Relaxed structures from a DFT study of Cl at the asymmetric 35.4° grain boundary (1 -4 1)/(-11 -4 5) (Σ27) in L12 Al3Sc

They can include metastable forms and reference structures, such as a clean host or a free molecule. Learned potentials proposed many of the starting structures, and made any amorphous part.

A form of the boundary (Al285Cl8Sc95), relaxed in r2SCAN:
388
Lattice="13.5538 0 0.0085 -6.1608 15.6828 -0.0047 2.067 -4.1969 32.4192" pbc="T T T"
Al 8.01 2.615 0.03
Sc 9.241 5.227 0.041
Al -3.08 7.841 0
Al -0.616 1.888 0.497
Al 0.61 4.499 0.504
Al 1.844 7.111 0.487
Al 3.082 9.733 0.451
Al 4.323 12.349 0.459
Al 5.558 14.963 0.486
Al -4.317 11.617 0.929
Sc -3.08 14.222 0.947
Al 4.308 1.157 0.958
Sc 5.545 3.777 0.986
Al 6.78 6.386 0.978
Sc 8.007 8.997 0.956
Al -0.625 8.276 1.448
Al 0.612 10.892 1.413
Al 1.847 13.506 1.432
Al 9.249 0.438 1.468
Al 10.476 3.05 1.481
Al -1.841 5.674 1.471
Sc 4.31 7.561 1.91
Al 5.553 10.157 1.941
Sc 6.776 12.781 1.927
Al -5.55 15.395 1.921
Sc 1.836 2.329 1.954
Al 3.086 4.944 2.004
Al 6.795 1.606 2.427
Al 9.247 6.823 2.417
Al -3.073 9.441 2.377
Al -1.827 12.044 2.379
Al -0.609 14.655 2.392
Al 8.007 4.214 2.46
Sc 3.087 11.335 2.818
Sc 11.711 0.877 2.93
Al -0.62 3.507 2.931
Sc 0.608 6.119 2.905
Al 1.853 8.741 2.854
Al 4.313 13.937 2.92
Al 4.326 2.727 3.348
Al 7.995 10.607 3.339
Al 3.063 0.117 3.354
Al 5.58 5.41 3.409
Al 6.766 7.957 3.39
Al -4.306 13.212 3.358
Al 9.252 2.027 3.935
Sc 10.482 4.676 3.879
Al -1.837 7.243 3.931
Sc -0.625 9.857 3.851
Al 0.643 12.46 3.876
Sc 1.844 15.086 3.854
Al 3.084 6.592 4.343
Al 4.298 9.136 4.329
Al 5.498 11.76 4.345
Al 0.585 1.319 4.355
Al 1.778 3.968 4.42
Al 6.752 14.378 4.389
Sc 9.257 8.445 4.729
Al 5.546 0.545 4.776
Al -3.07 11.037 4.765
Sc -1.827 13.615 4.785
Sc 6.784 3.24 4.898
Al 8.067 5.852 4.936
Al 1.873 10.315 5.236
Al 0.646 7.793 5.265
Al 3.079 12.887 5.31
Al 10.466 -0.178 5.355
Al 11.762 2.578 5.385
Al 4.225 4.36 5.524
Al -0.6 5.183 5.482
Sc 2.99 1.695 5.682
Al 6.752 9.565 5.663
Sc 7.992 12.18 5.723
Al -4.289 14.779 5.822
Sc 5.532 6.938 6.039
Al 7.975 0.939 6.322
Al 9.28 3.611 6.258
Al -0.574 11.259 6.286
Al 0.647 13.948 6.346
Al -1.933 8.797 6.36
Al 10.549 6.194 6.524
Al 5.478 13.325 6.674
Sc 12.984 0.373 6.803
Sc 4.272 10.634 6.836
Al 5.462 2.02 7.035
Al 0.484 3.208 7.031
Sc 2.218 5.684 6.962
Al 9.353 10.158 7.052
Al 4.496 -0.493 7.179
Al 8.26 7.69 7.237
Al -2.906 12.702 7.351
Al 10.401 1.56 7.494
Al 7.552 5.237 7.643
Cl 3.814 8.094 7.585
Cl 0.813 7.758 7.727
Sc 3.142 14.433 7.926
Al 5.053 4.438 7.993
Al 6.796 10.273 8.246
Al 2.865 2.537 8.282
Sc -0.768 5.81 8.528
Al 8.272 12.616 8.476
Al -0.197 12.414 8.555
Al 10.373 4.123 8.711
Sc 7.771 2.614 8.783
Al -2.121 10.392 8.784
Cl 2.845 11.786 8.798
Cl 13.64 -0.811 8.9
Al 6.546 7.489 9.25
Sc 2.644 -0.303 9.298
Al 5.34 1.046 9.357
Al 9.016 9.063 9.369
Al -0.815 2.95 9.546
Al 1.643 4.614 9.616
Al 3.949 6.219 9.585
Sc 5.35 12.451 9.566
Sc 0.448 9.378 9.805
Al 10.29 1.473 10.023
Al 7.752 -0.005 10.131
Sc 9.077 6.325 10.132
Al -2.019 7.884 10.084
Al 6.573 4.874 10.343
Al -3.236 12.65 10.29
Al -0.844 14.269 10.259
Sc 4.115 3.393 10.638
Al 5.385 9.703 10.644
Al 7.839 11.229 10.677
Al 1.616 1.934 10.75
Sc 12.767 0.353 10.946
Al 10.269 -1.124 11.028
Al 2.89 8.289 10.972
Sc 1.715 12.955 11.013
Al 11.523 5.192 11.125
Al 0.452 6.75 11.052
Al 9.058 3.695 11.28
Al -0.761 11.538 11.303
Al 6.609 2.218 11.511
Sc -3.212 10.064 11.6
Al 4.059 0.706 11.739
Al 7.821 8.538 11.712
Al 1.65 -0.792 11.928
Sc 5.365 7.069 11.861
Al 2.875 5.571 12.074
Al 6.559 13.39 12.073
Sc 0.407 4.076 12.183
Al 4.136 11.861 12.182
Al 11.521 2.571 12.309
Al 1.682 10.38 12.303
Sc 9.051 1.065 12.547
Al -0.769 8.893 12.479
Al 6.593 -0.479 12.617
Al 10.311 7.367 12.625
Al 7.833 5.873 12.769
Sc -2.051 13.701 12.799
Al 5.354 4.402 12.989
Al -4.499 12.229 13.011
Al 2.867 2.893 13.166
Sc 6.589 10.716 13.184
Al 0.419 1.409 13.337
Al 4.115 9.225 13.322
Al 11.5 -0.121 13.494
Sc 1.651 7.723 13.534
Al 9.049 -1.636 13.592
Al -0.818 6.24 13.598
Al 0.449 12.565 13.737
Sc 10.286 4.719 13.751
Al 7.825 3.233 13.931
Al -2.006 11.066 13.95
Sc 5.362 1.73 14.1
Al 9.063 9.555 14.116
Al 2.884 0.229 14.281
Al 6.583 8.058 14.278
Sc 13.971 -1.273 14.463
Al 4.122 6.567 14.461
Al 1.649 5.07 14.62
Al 5.338 12.91 14.591
Al -0.813 3.578 14.76
Sc 2.898 11.4 14.777
Al 10.284 2.069 14.92
Al 0.434 9.916 14.906
Al 7.816 0.548 15.073
Sc -2.028 8.406 15.072
Al 5.366 -0.945 15.22
Al 9.067 6.894 15.216
Sc 6.604 5.403 15.381
Al -3.26 13.245 15.403
Al 4.122 3.911 15.563
Al 7.826 11.741 15.571
Sc 1.656 2.417 15.747
Al 5.353 10.239 15.745
Al 12.738 0.907 15.893
Al 2.899 8.74 15.906
Sc 10.269 -0.599 16.061
Al 0.419 7.242 16.066
Al 7.821 -2.099 16.209
Al -2.037 5.742 16.209
Al 9.062 4.242 16.352
Sc -0.789 12.083 16.356
Al 6.582 2.744 16.512
Al -3.258 10.577 16.525
Al 4.127 1.245 16.673
Sc 7.825 9.067 16.671
Al 1.654 -0.257 16.846
Al 5.358 7.573 16.855
Al 12.74 -1.761 17.015
Sc 2.876 6.081 17.037
Al 0.413 4.59 17.202
Al 4.114 12.429 17.198
Sc 11.508 3.078 17.346
Al 1.665 10.936 17.345
Al 9.046 1.568 17.511
Al -0.803 9.415 17.498
Sc 6.583 0.084 17.64
Al 10.293 7.906 17.658
Al 4.142 -1.426 17.827
Al 7.831 6.414 17.798
Al 5.359 4.917 17.956
Sc -4.491 12.757 17.955
Al 2.897 3.426 18.14
Al 6.596 11.255 18.137
Al 0.418 1.929 18.301
Sc 4.118 9.754 18.318
Al 11.487 0.418 18.468
Al 1.656 8.251 18.487
Al 9.031 -1.081 18.681
Sc -0.806 6.765 18.666
Al 10.298 5.244 18.819
Al 0.432 13.12 18.826
Sc 7.829 3.761 18.884
Al -2.02 11.605 18.924
Al 5.365 2.259 19.095
Al 9.061 10.075 19.081
Sc 2.892 0.768 19.233
Al 6.613 8.591 19.251
Al 13.98 -0.745 19.406
Al 4.127 7.082 19.429
Sc 11.532 -2.217 19.618
Al 1.648 5.611 19.648
Al -0.831 4.117 19.793
Al 2.887 11.963 19.801
Al 10.249 2.591 19.938
Sc 0.43 10.419 19.871
Al 7.799 1.104 20.115
Al -2.041 8.913 20.109
Al 5.344 -0.377 20.235
Sc 9.074 7.408 20.235
Al 2.921 -1.906 20.345
Al 6.605 5.913 20.343
Al 7.83 12.276 20.489
Sc 4.115 4.415 20.557
Al 1.659 2.946 20.706
Al 5.422 10.778 20.679
Sc 12.692 1.42 20.817
Al 2.872 9.266 20.906
Al 10.241 -0.054 21.114
Al 0.423 7.789 21.138
Al -2.043 6.292 21.293
Sc 7.766 -1.471 21.404
Al 6.59 3.195 21.446
Al 9.028 4.734 21.366
Al -0.789 12.608 21.39
Sc -3.287 11.131 21.472
Al 1.641 0.255 21.74
Al 7.864 9.55 21.667
Al 4.095 1.781 21.774
Sc 5.365 8.091 21.779
Al 12.717 -1.166 22.127
Al 2.908 6.61 22.075
Al 10.324 -2.785 22.159
Al 11.499 3.6 22.334
Sc 0.403 5.159 22.286
Al 1.729 11.489 22.287
Al -0.81 10.011 22.394
Sc 9.032 2.106 22.613
Al 5.531 5.265 22.832
Al 7.837 6.87 22.802
Sc 4.131 -0.967 22.852
Al 10.296 8.534 22.872
Al 0.465 2.421 23.049
Al 4.14 10.438 23.06
Sc 6.837 11.787 23.12
Al 2.934 3.995 23.168
Cl -4.159 12.295 23.517
Cl 6.635 -0.302 23.62
Al 11.602 1.093 23.634
Sc 1.709 8.87 23.635
Al -0.893 7.361 23.706
Al 1.209 -1.132 23.941
Al 9.677 -0.93 23.863
Sc 10.249 5.674 23.89
Al 6.615 8.947 24.136
Al 2.684 1.211 24.172
Al 4.427 7.046 24.424
Sc 6.338 -2.949 24.492
Cl 8.667 3.726 24.69
Cl 5.666 3.39 24.833
Al 1.929 6.247 24.775
Al -0.92 9.925 24.923
Al 12.387 -1.218 25.067
Al 1.22 3.794 25.18
Al 4.985 11.977 25.239
Al 0.127 1.326 25.366
Al 8.996 8.277 25.387
Al 4.019 9.464 25.383
Sc 7.262 5.8 25.456
Sc 5.208 0.85 25.582
Sc -3.504 11.111 25.615
Al 4.002 -1.841 25.743
Al -1.069 5.29 25.894
Al 8.833 -2.464 26.071
Al 10.055 0.225 26.132
Al 11.413 2.687 26.058
Al 1.505 10.545 26.095
Al 0.201 7.873 26.16
Sc 3.948 4.546 26.379
Al 13.769 -3.295 26.596
Sc 1.489 -0.696 26.694
Sc 6.49 9.789 26.736
Al 2.729 1.919 26.755
Al 10.08 6.301 26.935
Al 5.255 7.124 26.894
Al -2.282 8.906 27.032
Al 6.402 -1.403 27.108
Al -0.986 11.662 27.062
Al 7.608 1.169 27.182
Al 8.834 3.691 27.152
Al 1.413 5.632 27.482
Sc 2.697 8.244 27.52
Sc 11.308 -2.131 27.632
Al 3.934 10.939 27.642
Al 12.551 0.447 27.653
Sc 0.223 3.039 27.689
Al 2.728 -2.894 28.029
Al 7.702 7.516 27.998
Al 3.982 -0.276 28.072
Al 5.183 2.348 28.088
Al 6.397 4.892 28.075
Al 8.896 10.165 28.062
Al 8.837 -0.976 28.542
Al 11.318 4.241 28.487
Sc -1.001 6.808 28.538
Al 0.229 9.457 28.482
Sc 7.636 -3.602 28.564
Sc 10.106 1.627 28.566
Al 2.715 3.527 29.028
Al 3.9 6.074 29.009
Al 13.787 -1.728 29.06
Al 1.486 0.877 29.079
Al 5.155 8.757 29.069
Al 6.418 11.367 29.064
Al 5.167 -2.453 29.497
Sc 8.872 5.365 29.512
Al 10.101 7.977 29.487
Sc -2.23 10.608 29.487
Sc 6.394 0.149 29.6
Al 7.627 2.743 29.564
Al 10.089 -3.171 30.026
Al 11.307 -0.56 30.039
Al 12.553 2.043 30.04
Al 0.233 4.661 30.001
Al 1.473 7.27 29.957
Al 2.685 9.879 29.991
Al 6.394 6.54 30.413
Al 15.03 -3.911 30.496
Sc 2.704 -1.297 30.491
Al 3.927 1.327 30.476
Sc 5.171 3.923 30.508
Sc 7.645 9.155 30.463
Al 11.322 5.81 30.947
Al -0.996 8.435 30.937
Al 0.232 11.047 30.95
Al 7.633 -2.022 30.985
Al 8.868 0.592 31.004
Al 10.105 3.208 30.97
Al 2.7 5.098 31.44
Sc 3.936 7.707 31.432
Sc 12.561 -2.738 31.471
Al 13.797 -0.133 31.489
Sc 1.473 2.487 31.461
Al 5.173 10.327 31.459
Al 3.922 -3.479 31.932
Al 7.636 4.373 31.931
Al 8.871 6.985 31.914
Al 10.097 9.596 31.921
Al 5.157 -0.865 31.958
Al 6.398 1.751 31.967
Sc 8.844 -4.197 32.419
Sc 0.239 6.257 32.377
Al 1.471 8.869 32.388

A form of the boundary (Al285Cl8Sc95), relaxed in r2SCAN:
388
Lattice="13.5538 0 0.006 -6.1608 15.6828 -0.0144 2.0245 -4.1602 32.4472" pbc="T T T"
Sc 6.777 0 0
Al 8.013 2.621 0.027
Sc 9.25 5.232 0.039
Al -3.08 7.841 0
Al -0.612 1.891 0.492
Al 0.614 4.503 0.506
Al 1.845 7.115 0.491
Al 3.082 9.73 0.45
Al 4.324 12.349 0.455
Al 5.56 14.963 0.483
Al -4.324 11.612 0.939
Al 4.305 1.157 0.962
Sc 5.544 3.782 0.992
Al 6.78 6.391 0.978
Sc 8.005 8.999 0.963
Sc -3.089 14.218 0.961
Al 0.609 10.881 1.407
Al 1.853 13.502 1.417
Al 9.257 0.436 1.453
Al 10.487 3.054 1.468
Al -1.836 5.678 1.469
Al -0.624 8.278 1.453
Sc 4.312 7.565 1.917
Al 5.553 10.157 1.942
Sc 6.777 12.78 1.932
Al -5.551 15.395 1.926
Sc 1.835 2.328 1.959
Al 3.087 4.947 2.011
Al 6.794 1.604 2.417
Al 9.249 6.826 2.417
Al -3.077 9.44 2.387
Al -1.843 12.031 2.375
Al -0.613 14.647 2.383
Al 8.011 4.22 2.452
Sc 3.09 11.335 2.812
Sc 11.716 0.881 2.922
Al -0.613 3.51 2.937
Sc 0.61 6.124 2.913
Al 1.855 8.742 2.866
Al 4.326 13.936 2.921
Al 4.328 2.726 3.346
Al 3.059 0.118 3.361
Al 5.583 5.416 3.407
Al 6.764 7.968 3.402
Al 7.985 10.612 3.37
Al -4.329 13.204 3.388
Al 0.632 12.442 3.802
Sc 1.857 15.079 3.823
Al 9.262 2.042 3.89
Sc 10.484 4.681 3.872
Al -1.838 7.247 3.931
Sc -0.629 9.861 3.869
Al 4.302 9.149 4.344
Al 5.515 11.754 4.348
Al 0.587 1.32 4.376
Al 1.779 3.971 4.423
Al 3.082 6.598 4.354
Al 6.763 14.387 4.407
Sc 9.255 8.432 4.737
Al 5.559 0.517 4.756
Al -3.099 11.036 4.779
Sc -1.843 13.587 4.761
Sc 6.789 3.243 4.877
Al 8.067 5.847 4.942
Al 10.488 -0.141 5.347
Al 0.646 7.8 5.281
Al 1.867 10.346 5.258
Al 3.097 12.894 5.294
Al 11.773 2.576 5.374
Al 4.236 4.372 5.511
Al -0.602 5.184 5.481
Sc 3.011 1.717 5.691
Al 6.774 9.57 5.71
Sc 7.972 12.217 5.823
Al -4.305 14.807 5.816
Sc 5.532 6.939 6.036
Al 8.08 1.009 6.223
Al 0.649 13.783 6.225
Al 9.285 3.618 6.253
Al -0.63 11.267 6.333
Al -1.944 8.776 6.373
Al 10.547 6.186 6.517
Al 5.422 13.35 6.616
Sc 13.002 0.353 6.872
Sc 4.309 10.654 6.866
Al 5.532 1.94 6.996
Al 0.473 3.2 7.017
Sc 2.223 5.643 6.975
Al 4.352 -0.494 7.109
Al 9.344 10.151 7.059
Al 8.255 7.674 7.246
Al 10.473 1.629 7.519
Al -3.027 12.71 7.457
Cl 3.839 8.127 7.586
Al 7.516 5.22 7.655
Cl 0.834 7.751 7.732
Sc 3.216 14.558 7.941
Al 5.022 4.346 8.002
Al 6.739 -0.329 8.184
Al 2.827 2.52 8.313
Al 6.857 10.437 8.273
Sc -0.776 5.821 8.524
Al -0.33 12.353 8.649
Al 10.35 4.146 8.718
Sc 7.756 2.557 8.79
Al -2.171 10.352 8.799
Cl 2.884 11.925 8.795
Cl 13.517 -1.096 8.862
Sc 2.439 -0.353 9.217
Al 6.525 7.541 9.249
Al 5.093 1.189 9.423
Al 8.985 9.062 9.376
Al -0.837 2.936 9.523
Al 1.613 4.621 9.631
Al 3.951 6.208 9.576
Sc 5.397 12.547 9.564
Sc 0.41 9.38 9.808
Al 10.282 1.478 10.04
Sc 9.043 6.325 10.145
Al -2.049 7.877 10.101
Al 6.538 4.88 10.338
Al -3.256 12.651 10.259
Al -0.903 14.32 10.304
Al 7.857 0.049 10.356
Al 5.37 9.738 10.616
Al 7.864 11.289 10.602
Sc 4.056 3.428 10.689
Al 1.573 1.916 10.753
Sc 12.773 0.294 10.863
Al 2.874 8.3 10.962
Sc 1.691 12.963 11.016
Al 10.277 -1.125 11.097
Al 11.497 5.193 11.127
Al 0.421 6.758 11.058
Al 9.032 3.703 11.287
Al -0.794 11.544 11.337
Al 6.555 2.246 11.551
Sc -3.248 10.074 11.61
Al 7.79 8.567 11.707
Al 3.991 0.707 11.788
Al 1.624 -0.824 11.919
Sc 5.34 7.076 11.86
Al 2.843 5.595 12.085
Al 6.563 13.382 12.094
Sc 0.383 4.08 12.187
Al 4.126 11.874 12.176
Al 11.514 2.559 12.299
Al 1.664 10.386 12.298
Al -0.801 8.9 12.486
Sc 9.032 1.097 12.597
Al 10.279 7.374 12.632
Al 6.548 -0.469 12.674
Al 7.805 5.883 12.777
Sc -2.076 13.707 12.836
Al 5.324 4.418 13.016
Al -4.52 12.226 13.027
Al 2.829 2.905 13.196
Sc 6.574 10.72 13.179
Al 0.394 1.4 13.324
Al 4.095 9.234 13.313
Al 11.495 -0.111 13.49
Sc 1.625 7.734 13.536
Al 9.022 -1.625 13.611
Al -0.844 6.244 13.608
Al 0.424 12.57 13.748
Sc 10.263 4.72 13.756
Al 7.796 3.249 13.962
Al -2.038 11.07 13.971
Sc 5.327 1.743 14.137
Al 9.037 9.557 14.13
Al 2.852 0.232 14.305
Al 6.563 8.066 14.279
Sc 13.955 -1.271 14.471
Al 4.097 6.577 14.468
Al 1.619 5.079 14.631
Al 5.318 12.917 14.59
Al -0.835 3.58 14.765
Sc 2.874 11.406 14.776
Al 10.271 2.081 14.941
Al 0.407 9.921 14.913
Al 7.79 0.563 15.105
Sc -2.055 8.41 15.084
Al 5.337 -0.939 15.25
Al 9.044 6.9 15.23
Sc 6.58 5.413 15.396
Al -3.286 13.25 15.428
Al 4.094 3.922 15.585
Al 7.807 11.744 15.577
Al 5.336 10.245 15.737
Sc 1.629 2.424 15.757
Al 12.717 0.915 15.896
Al 2.877 8.744 15.902
Sc 10.247 -0.589 16.069
Al 0.392 7.247 16.073
Al -2.061 5.749 16.222
Al 1.636 13.591 16.207
Al 9.04 4.252 16.37
Sc -0.815 12.088 16.375
Al 6.555 2.755 16.541
Al -3.285 10.583 16.547
Al 4.096 1.254 16.706
Sc 7.803 9.074 16.686
Al 1.625 -0.245 16.866
Al 5.338 7.576 16.858
Al 12.718 -1.751 17.015
Sc 2.852 6.086 17.047
Al 0.388 4.599 17.213
Al 4.095 12.437 17.193
Al 1.642 10.935 17.338
Sc 11.487 3.088 17.359
Al 9.025 1.577 17.53
Al -0.839 9.417 17.502
Sc 6.557 0.092 17.667
Al 10.267 7.919 17.678
Al 7.812 6.419 17.812
Al 4.114 -1.418 17.853
Al 5.335 4.921 17.975
Sc -4.523 12.769 17.972
Al 6.58 11.266 18.138
Al 2.868 3.432 18.164
Al 0.394 1.941 18.314
Sc 4.105 9.756 18.306
Al 11.47 0.428 18.472
Al 1.636 8.249 18.481
Al 9.008 -1.071 18.696
Sc -0.832 6.779 18.687
Al 10.276 5.254 18.835
Al 0.41 13.124 18.832
Sc 7.807 3.765 18.908
Al -2.063 11.609 18.953
Al 5.337 2.264 19.131
Al 9.038 10.098 19.119
Al 6.603 8.593 19.247
Sc 2.858 0.779 19.264
Al 13.951 -0.728 19.416
Al 4.108 7.081 19.427
Sc 11.508 -2.209 19.608
Al 1.627 5.615 19.666
Al -0.847 4.124 19.811
Sc 0.4 10.402 19.846
Al 2.884 11.968 19.77
Al 10.233 2.599 19.957
Al 7.768 1.112 20.145
Al -2.082 8.939 20.144
Al 2.869 -1.884 20.349
Al 5.306 -0.376 20.267
Sc 9.049 7.419 20.256
Al 6.589 5.903 20.358
Al 7.808 12.323 20.524
Sc 4.092 4.423 20.583
Al 1.642 2.932 20.736
Al 5.441 10.792 20.655
Sc 12.68 1.424 20.833
Al 2.877 9.252 20.892
Al 10.226 -0.045 21.107
Al 0.399 7.796 21.156
Al -2.065 6.306 21.316
Al -0.845 12.624 21.346
Sc 7.741 -1.465 21.427
Al 9.011 4.741 21.385
Al 6.558 3.199 21.481
Sc -3.341 11.204 21.581
Al 7.859 9.582 21.691
Al 1.568 0.209 21.841
Al 4.062 1.76 21.827
Sc 5.376 8.07 21.754
Al 10.335 -2.822 22.139
Al 2.894 6.618 22.105
Al 1.575 11.45 22.087
Al 12.688 -1.153 22.185
Al 11.481 3.621 22.342
Sc 0.389 5.173 22.298
Al -0.85 10.021 22.403
Sc 9.022 2.118 22.635
Al 7.819 6.877 22.812
Sc 4.035 -1.049 22.88
Al 5.481 5.29 22.867
Al 10.269 8.562 22.92
Al 4.339 10.31 23.02
Al 0.447 2.437 23.067
Al 2.907 3.957 23.194
Sc 6.993 11.851 23.226
Cl 6.548 -0.427 23.648
Al 11.603 1.147 23.644
Cl -4.085 12.595 23.581
Al -0.919 7.353 23.725
Sc 1.676 8.941 23.653
Al 9.761 -0.854 23.794
Sc 10.208 5.678 23.919
Al 6.605 8.979 24.13
Al 2.575 1.062 24.17
Al 2.693 11.827 24.259
Al 4.41 7.153 24.441
Sc 6.216 -3.059 24.502
Cl 8.598 3.748 24.711
Al 1.916 6.278 24.788
Cl 5.593 3.371 24.857
Al -1.041 9.87 24.924
Al 12.459 -1.212 24.986
Al 1.177 3.824 25.198
Al 5.08 11.992 25.334
Al 0.088 1.348 25.384
Al 8.959 8.298 25.426
Al 3.9 9.559 25.447
Sc 7.208 5.855 25.468
Sc 5.123 0.845 25.577
Sc -3.57 11.145 25.571
Al 4.01 -1.852 25.827
Al -1.115 5.313 25.926
Al 10.062 0.231 26.11
Al 11.376 2.722 26.07
Al 8.783 -2.285 26.218
Al 0.147 7.881 26.19
Al 1.352 10.489 26.22
Sc 3.9 4.559 26.407
Al 13.737 -3.308 26.627
Sc 1.459 -0.718 26.62
Al 2.658 1.929 26.733
Sc 6.421 9.781 26.752
Al 5.196 7.127 26.932
Al 10.034 6.314 26.962
Al 6.335 -1.395 27.149
Al -2.341 8.923 27.069
Al -1.056 11.64 27.096
Al 7.565 1.152 27.185
Al 8.785 3.699 27.162
Al 1.365 5.652 27.501
Sc 2.643 8.256 27.567
Sc 11.275 -2.088 27.682
Al 12.531 0.463 27.664
Sc 0.177 3.067 27.706
Al 3.873 10.982 27.688
Al 2.669 -2.888 28.036
Al 7.652 7.527 28.021
Al 3.917 -0.256 28.095
Al 5.13 2.35 28.099
Al 6.35 4.9 28.089
Al 8.845 10.179 28.067
Al 11.27 4.252 28.512
Sc 7.575 -3.58 28.62
Al 8.8 -0.944 28.641
Sc 10.061 1.637 28.575
Sc -1.052 6.818 28.571
Al 0.17 9.456 28.553
Al 2.668 3.531 29.041
Al 3.848 6.082 29.036
Al 13.761 -1.705 29.055
Al 1.447 0.887 29.073
Al 5.104 8.772 29.097
Al 6.373 11.38 29.082
Al 5.106 -2.438 29.522
Sc 8.822 5.374 29.53
Al 10.044 7.988 29.506
Sc -2.285 10.617 29.521
Sc 6.342 0.163 29.631
Al 7.577 2.756 29.577
Al 0.183 4.673 30.026
Al 1.421 7.279 29.991
Al 2.638 9.894 30.026
Al 10.045 -3.148 30.061
Al 11.274 -0.532 30.068
Al 12.509 2.058 30.056
Al 6.345 6.552 30.433
Al 14.983 -3.897 30.517
Sc 2.655 -1.282 30.511
Al 3.879 1.341 30.501
Sc 5.12 3.933 30.526
Sc 7.597 9.17 30.484
Al 7.579 -2.004 31.026
Al 8.823 0.617 31.037
Al 10.056 3.221 30.99
Al 11.268 5.82 30.974
Al -1.055 8.444 30.975
Al 0.175 11.062 30.991
Sc 12.521 -2.719 31.482
Al 13.756 -0.113 31.504
Sc 1.427 2.499 31.481
Al 2.652 5.107 31.465
Sc 3.888 7.716 31.451
Al 5.127 10.342 31.481
Al 8.818 6.996 31.937
Al 3.872 -3.465 31.96
Al 5.108 -0.85 31.988
Al 6.35 1.769 31.993
Al 7.586 4.383 31.953
Al 10.043 9.608 31.951
Sc 0.182 6.267 32.404
Al 1.418 8.877 32.416
